Relaxed structures from a DFT study of BCl3 adsorbed on bare GaAs(110)

They can include metastable forms and reference structures, such as a clean host or a free molecule. Learned potentials proposed many of the starting structures, and made any amorphous part.

A slab (As30BCl3Ga30), relaxed in r2SCAN+rVV10 with the first 24 atoms held:
64
Lattice="11.9803 0 0 0 11.2952 0 0 0 29" pbc="T T F"
As 1.997 1.584 5
As 5.99 1.583 5.001
As 9.984 1.584 5
As 1.997 7.231 5
As 5.99 7.231 5
As 9.984 7.231 5
Ga 0 0.397 5.671
Ga 3.993 0.396 5.671
Ga 7.987 0.396 5.671
Ga 0 6.044 5.671
Ga 3.993 6.044 5.671
Ga 7.987 6.044 5.671
Ga 1.996 2.787 7.159
Ga 5.99 2.787 7.159
Ga 9.984 2.787 7.159
As 0 4.211 7.239
As 3.993 4.21 7.239
As 7.987 4.21 7.239
Ga 1.997 8.434 7.158
Ga 5.99 8.434 7.159
Ga 9.984 8.434 7.158
As 0 9.858 7.238
As 3.994 9.858 7.238
As 7.987 9.858 7.238
As 1.985 1.421 9.235
As 5.99 1.392 9.196
As 9.996 1.422 9.235
Ga 0 5.647 9.242
Ga 3.986 5.672 9.214
Ga 7.994 5.671 9.214
As 1.992 7.093 9.24
As 5.99 7.1 9.239
As 9.988 7.093 9.24
Ga 3.972 11.281 9.238
Ga 8.008 11.281 9.238
Ga 0 11.259 9.254
Ga 5.99 2.877 11.129
As 0 4.211 11.24
As 3.98 4.239 11.175
As 8 4.239 11.175
As 3.993 9.859 11.248
As 7.987 9.859 11.248
Ga 2.002 2.795 11.29
Ga 9.978 2.795 11.29
Ga 5.99 8.416 11.349
As 0 9.803 11.251
Ga 2.013 8.381 11.367
Ga 9.967 8.381 11.367
Ga 0 0.363 12.778
Ga 3.859 0.382 12.821
Ga 8.121 0.382 12.822
Ga 0 6.024 12.85
Ga 4.06 5.884 12.955
Ga 7.921 5.886 12.954
As 5.989 1.537 13.207
As 1.938 1.622 13.491
As 10.042 1.623 13.491
As 2.032 7.153 13.508
As 5.99 7.245 13.474
As 9.949 7.154 13.508
B 5.989 2.908 14.839
Cl 4.436 4 14.796
Cl 7.542 3.999 14.797
Cl 5.987 1.96 16.373

A slab (As30BCl3Ga30), relaxed in r2SCAN+rVV10 with the first 24 atoms held:
64
Lattice="11.9803 0 0 0 11.2952 0 0 0 29" pbc="T T F"
As 1.997 1.584 5
As 5.99 1.583 5.001
As 9.984 1.584 5
As 1.997 7.231 5
As 5.99 7.231 5
As 9.984 7.231 5
Ga 0 0.397 5.671
Ga 3.993 0.396 5.671
Ga 7.987 0.396 5.671
Ga 0 6.044 5.671
Ga 3.993 6.044 5.671
Ga 7.987 6.044 5.671
Ga 1.996 2.787 7.159
Ga 5.99 2.787 7.159
Ga 9.984 2.787 7.159
As 0 4.211 7.239
As 3.993 4.21 7.239
As 7.987 4.21 7.239
Ga 1.997 8.434 7.158
Ga 5.99 8.434 7.159
Ga 9.984 8.434 7.158
As 0 9.858 7.238
As 3.994 9.858 7.238
As 7.987 9.858 7.238
Ga 3.986 0.024 9.213
Ga 7.994 0.024 9.213
As 1.992 1.446 9.241
As 9.989 1.446 9.241
As 5.99 1.453 9.238
Ga 3.972 5.633 9.238
Ga 8.008 5.633 9.238
As 5.99 7.039 9.195
As 1.985 7.069 9.235
As 9.995 7.069 9.235
Ga 0 11.294 9.241
Ga 0 5.612 9.255
Ga 5.99 8.525 11.127
As 3.993 4.212 11.249
As 7.987 4.212 11.249
As 0 9.859 11.24
As 3.98 9.887 11.175
As 8 9.887 11.175
Ga 5.99 2.768 11.349
As 0 4.155 11.252
Ga 2.002 8.443 11.29
Ga 9.977 8.443 11.29
Ga 2.013 2.733 11.368
Ga 9.967 2.733 11.368
Ga 0 6.011 12.777
Ga 3.859 6.03 12.822
Ga 8.121 6.03 12.822
Ga 0 0.376 12.85
Ga 4.06 0.237 12.955
Ga 7.92 0.236 12.956
As 5.99 7.186 13.206
As 2.032 1.505 13.508
As 9.948 1.505 13.508
As 5.99 1.598 13.474
As 1.938 7.271 13.491
As 10.042 7.271 13.491
B 5.99 8.557 14.838
Cl 4.437 9.649 14.796
Cl 7.544 9.65 14.796
Cl 5.992 7.611 16.372

A slab (As30BCl3Ga30), relaxed in r2SCAN+rVV10 with the first 24 atoms held:
64
Lattice="11.9803 0 0 0 11.2952 0 0 0 29" pbc="T T F"
As 1.997 1.584 5
As 5.99 1.583 5.001
As 9.984 1.584 5
As 1.997 7.231 5
As 5.99 7.231 5
As 9.984 7.231 5
Ga 0 0.397 5.671
Ga 3.993 0.396 5.671
Ga 7.987 0.396 5.671
Ga 0 6.044 5.671
Ga 3.993 6.044 5.671
Ga 7.987 6.044 5.671
Ga 1.996 2.787 7.159
Ga 5.99 2.787 7.159
Ga 9.984 2.787 7.159
As 0 4.211 7.239
As 3.993 4.21 7.239
As 7.987 4.21 7.239
Ga 1.997 8.434 7.158
Ga 5.99 8.434 7.159
Ga 9.984 8.434 7.158
As 0 9.858 7.238
As 3.994 9.858 7.238
As 7.987 9.858 7.238
As 2.008 1.421 9.235
As 5.978 1.422 9.236
As 9.984 1.391 9.195
Ga 3.993 5.646 9.241
Ga 0.008 5.672 9.215
Ga 7.979 5.672 9.214
As 2.002 7.093 9.24
As 5.985 7.093 9.241
As 9.983 7.1 9.238
Ga 0.021 11.28 9.238
Ga 7.966 11.281 9.238
Ga 3.994 11.259 9.255
Ga 9.983 2.876 11.13
As 0.012 4.238 11.176
As 3.993 4.211 11.241
As 7.974 4.239 11.176
As 0 9.858 11.249
As 7.986 9.859 11.249
Ga 1.99 2.795 11.29
Ga 5.996 2.795 11.29
Ga 9.983 8.414 11.348
As 3.993 9.803 11.252
Ga 1.98 8.38 11.366
Ga 6.007 8.38 11.367
Ga 0.132 0.383 12.82
Ga 3.994 0.363 12.778
Ga 7.853 0.382 12.821
Ga 3.994 6.024 12.85
Ga 8.053 5.883 12.957
Ga 11.914 5.883 12.956
As 9.983 1.539 13.211
As 2.054 1.621 13.49
As 5.932 1.623 13.491
As 1.961 7.154 13.507
As 6.026 7.154 13.508
As 9.983 7.244 13.474
B 9.983 2.91 14.844
Cl 8.428 4 14.801
Cl 11.537 4 14.8
Cl 9.983 1.967 16.38
